Relaxed surfaces of CrReB4 (Pmma)

Miller indices refer to the conventional cell with roughly a = 7.4 Å, b = 2.9 Å, c = 4.9 Å. A slab's termination, or an adsorbate's site, needn't be the most stable one. Unless it was free, the lattice is the bulk crystal's, which may come from another functional.

A (001) slab with C added as an adsorbate (32 B, 1 C, 8 Cr and 8 Re atoms), relaxed in RPBE with the first 24 atoms held:
49
Lattice="5.7478 0 0 0 7.401 0 0 0 22.7867" pbc="T T F"
Cr 0 1.85 6.246
Cr 2.874 1.85 6.246
B 0 4.006 6.211
B 2.874 4.006 6.211
B 0 7.095 6.211
B 2.874 7.095 6.211
B 1.437 0.392 6.719
B 4.311 0.392 6.719
B 1.437 3.309 6.719
B 4.311 3.309 6.719
Re 1.437 5.551 6.849
Re 4.311 5.551 6.849
Re 1.437 1.85 8.511
Re 4.311 1.85 8.511
B 1.437 4.077 8.521
B 4.311 4.077 8.521
B 1.437 7.025 8.521
B 4.311 7.025 8.521
B 0 0.312 9.321
B 2.874 0.312 9.321
B 0 3.388 9.321
B 2.874 3.388 9.321
Cr 0 5.551 9.289
Cr 2.874 5.551 9.289
Cr 0 1.85 10.991
Cr 2.874 1.85 10.957
B 0 4.015 10.975
B 2.874 4.018 10.964
B 0 7.086 10.974
B 2.874 7.083 10.964
B 1.44 0.369 11.772
B 4.307 0.369 11.772
B 1.44 3.331 11.772
B 4.307 3.331 11.772
Re 1.422 5.551 11.818
Re 4.326 5.551 11.818
Re 1.481 1.85 13.405
Re 4.267 1.85 13.405
B 1.391 4.076 13.592
B 4.356 4.076 13.592
B 1.392 7.025 13.592
B 4.356 7.025 13.592
B 2.874 0.279 14.02
B 2.874 3.42 14.021
Cr 2.874 5.55 14.044
Cr 0 5.55 14.133
B 0 0.409 14.418
B 0 3.29 14.419
C 0 1.849 14.971

A (001) slab with C added as an adsorbate (32 B, 1 C, 8 Cr and 8 Re atoms), relaxed in RPBE with the first 24 atoms held:
49
Lattice="5.7478 0 0 0 7.401 0 0 0 22.7867" pbc="T T F"
Cr 0 1.85 6.246
Cr 2.874 1.85 6.246
B 0 4.006 6.211
B 2.874 4.006 6.211
B 0 7.095 6.211
B 2.874 7.095 6.211
B 1.437 0.392 6.719
B 4.311 0.392 6.719
B 1.437 3.309 6.719
B 4.311 3.309 6.719
Re 1.437 5.551 6.849
Re 4.311 5.551 6.849
Re 1.437 1.85 8.511
Re 4.311 1.85 8.511
B 1.437 4.077 8.521
B 4.311 4.077 8.521
B 1.437 7.025 8.521
B 4.311 7.025 8.521
B 0 0.312 9.321
B 2.874 0.312 9.321
B 0 3.388 9.321
B 2.874 3.388 9.321
Cr 0 5.551 9.289
Cr 2.874 5.551 9.289
Cr 2.895 1.853 10.996
Cr 5.727 1.853 10.996
B 2.895 4.01 10.967
B 5.727 4.01 10.967
B 2.903 7.087 10.961
B 5.719 7.087 10.961
B 1.437 0.394 11.688
Re 1.437 5.539 11.733
B 4.311 0.373 11.847
B 1.437 3.329 11.751
B 4.311 3.33 11.823
Re 4.311 5.555 11.832
B 1.437 7.034 13.248
Re 1.437 1.869 13.386
Re 4.311 1.859 13.518
B 1.437 4.077 13.496
B 4.311 4.121 13.641
B 4.311 7.02 13.648
B 0.011 3.377 14.104
B 2.863 3.377 14.104
Cr 0.099 5.573 14.153
Cr 2.775 5.573 14.153
B 0.079 0.277 14.293
B 2.795 0.277 14.293
C 1.437 6.945 14.905

A (001) slab (32 B, 8 Cr and 8 Re atoms), relaxed in RPBE with the first 24 atoms held:
48
Lattice="5.7478 0 0 0 7.401 0 0 0 22.7867" pbc="T T F"
Cr 0 1.85 6.246
Cr 2.874 1.85 6.246
B 0 4.006 6.211
B 2.874 4.006 6.211
B 0 7.095 6.211
B 2.874 7.095 6.211
B 1.437 0.392 6.719
B 4.311 0.392 6.719
B 1.437 3.309 6.719
B 4.311 3.309 6.719
Re 1.437 5.551 6.849
Re 4.311 5.551 6.849
Re 1.437 1.85 8.511
Re 4.311 1.85 8.511
B 1.437 4.077 8.521
B 4.311 4.077 8.521
B 1.437 7.025 8.521
B 4.311 7.025 8.521
B 0 0.312 9.321
B 2.874 0.312 9.321
B 0 3.388 9.321
B 2.874 3.388 9.321
Cr 0 5.551 9.289
Cr 2.874 5.551 9.289
Cr 0 1.85 11.002
Cr 2.874 1.85 11.001
B 0 4.012 10.967
B 2.874 4.012 10.967
B 0 7.089 10.967
B 2.874 7.09 10.967
B 1.437 0.376 11.773
B 4.311 0.376 11.773
B 1.437 3.325 11.773
B 4.311 3.325 11.773
Re 1.437 5.551 11.777
Re 4.311 5.551 11.777
Re 1.437 1.85 13.446
Re 4.311 1.85 13.446
B 1.437 4.094 13.561
B 4.311 4.094 13.561
B 1.437 7.007 13.561
B 4.311 7.007 13.561
B 0 0.301 14.084
B 2.874 0.302 14.084
B 0 3.398 14.085
B 2.874 3.398 14.085
Cr 0 5.55 14.054
Cr 2.874 5.55 14.054

A (001) slab with O added as an adsorbate (32 B, 8 Cr, 1 O and 8 Re atoms), relaxed in RPBE with the first 24 atoms held:
49
Lattice="5.7478 0 0 0 7.401 0 0 0 22.7867" pbc="T T F"
Cr 0 1.85 6.246
Cr 2.874 1.85 6.246
B 0 4.006 6.211
B 2.874 4.006 6.211
B 0 7.095 6.211
B 2.874 7.095 6.211
B 1.437 0.392 6.719
B 4.311 0.392 6.719
B 1.437 3.309 6.719
B 4.311 3.309 6.719
Re 1.437 5.551 6.849
Re 4.311 5.551 6.849
Re 1.437 1.85 8.511
Re 4.311 1.85 8.511
B 1.437 4.077 8.521
B 4.311 4.077 8.521
B 1.437 7.025 8.521
B 4.311 7.025 8.521
B 0 0.312 9.321
B 2.874 0.312 9.321
B 0 3.388 9.321
B 2.874 3.388 9.321
Cr 0 5.551 9.289
Cr 2.874 5.551 9.289
Cr 2.879 1.85 10.993
Cr 5.742 1.85 10.993
B 2.884 4.019 10.96
B 5.737 4.019 10.96
B 2.884 7.082 10.96
B 5.737 7.082 10.96
B 1.437 0.368 11.747
B 1.437 3.333 11.747
B 4.311 0.365 11.788
B 4.311 3.336 11.788
Re 1.437 5.551 11.765
Re 4.311 5.551 11.793
Re 1.437 1.85 13.43
Re 4.311 1.85 13.434
B 1.437 4.057 13.433
B 1.437 7.044 13.433
B 4.311 4.126 13.615
B 4.311 6.976 13.615
B 0.007 0.317 14.082
B 2.867 0.317 14.082
B 0.007 3.383 14.082
B 2.867 3.383 14.082
Cr 0.124 5.551 14.237
Cr 2.75 5.551 14.237
O 1.437 5.551 15.486

A (001) slab with O added as an adsorbate (32 B, 8 Cr, 1 O and 8 Re atoms), relaxed in RPBE with the first 24 atoms held:
49
Lattice="5.7478 0 0 0 7.401 0 0 0 22.7867" pbc="T T F"
Cr 0 1.85 6.246
Cr 2.874 1.85 6.246
B 0 4.006 6.211
B 2.874 4.006 6.211
B 0 7.095 6.211
B 2.874 7.095 6.211
B 1.437 0.392 6.719
B 4.311 0.392 6.719
B 1.437 3.309 6.719
B 4.311 3.309 6.719
Re 1.437 5.551 6.849
Re 4.311 5.551 6.849
Re 1.437 1.85 8.511
Re 4.311 1.85 8.511
B 1.437 4.077 8.521
B 4.311 4.077 8.521
B 1.437 7.025 8.521
B 4.311 7.025 8.521
B 0 0.312 9.321
B 2.874 0.312 9.321
B 0 3.388 9.321
B 2.874 3.388 9.321
Cr 0 5.551 9.289
Cr 2.874 5.551 9.289
Cr 0 1.851 11.004
Cr 2.874 1.852 11.006
B 0 4.01 10.964
B 2.874 4.007 10.967
B 0 7.087 10.954
B 2.874 7.087 10.955
B 1.43 0.368 11.78
B 4.318 0.368 11.78
B 1.429 3.331 11.781
B 4.319 3.331 11.781
Re 1.436 5.551 11.768
Re 4.312 5.551 11.768
B 1.413 7.018 13.444
B 4.335 7.018 13.444
Re 1.45 1.843 13.458
Re 4.299 1.843 13.458
B 1.434 4.105 13.553
B 4.314 4.105 13.553
B 0 3.357 14.046
B 2.874 0.256 14.096
B 2.874 3.416 14.101
Cr 2.874 5.562 14.068
Cr 0 5.602 14.275
B 0 0.274 14.396
O 0 6.851 15.578

A (001) slab with O added as an adsorbate (32 B, 8 Cr, 1 O and 8 Re atoms), relaxed in RPBE with the first 24 atoms held:
49
Lattice="5.7478 0 0 0 7.401 0 0 0 22.7867" pbc="T T F"
Cr 0 1.85 6.246
Cr 2.874 1.85 6.246
B 0 4.006 6.211
B 2.874 4.006 6.211
B 0 7.095 6.211
B 2.874 7.095 6.211
B 1.437 0.392 6.719
B 4.311 0.392 6.719
B 1.437 3.309 6.719
B 4.311 3.309 6.719
Re 1.437 5.551 6.849
Re 4.311 5.551 6.849
Re 1.437 1.85 8.511
Re 4.311 1.85 8.511
B 1.437 4.077 8.521
B 4.311 4.077 8.521
B 1.437 7.025 8.521
B 4.311 7.025 8.521
B 0 0.312 9.321
B 2.874 0.312 9.321
B 0 3.388 9.321
B 2.874 3.388 9.321
Cr 0 5.551 9.289
Cr 2.874 5.551 9.289
Cr 0 1.85 10.997
Cr 2.874 1.85 10.989
B 0 4.017 10.96
B 2.874 4.012 10.961
B 0 7.084 10.96
B 2.874 7.089 10.961
B 1.433 0.363 11.772
B 4.315 0.363 11.772
B 1.433 3.337 11.772
B 4.315 3.337 11.772
Re 1.443 5.551 11.761
Re 4.305 5.551 11.761
Re 1.451 1.85 13.433
Re 4.297 1.85 13.433
B 1.448 4.108 13.529
B 4.3 4.108 13.529
B 1.448 6.993 13.529
B 4.3 6.993 13.529
B 0 0.336 14.015
B 0 3.365 14.015
B 2.874 0.284 14.131
B 2.874 3.417 14.131
Cr 2.874 5.551 14.116
Cr 0 5.551 14.358
O 0 5.551 15.951
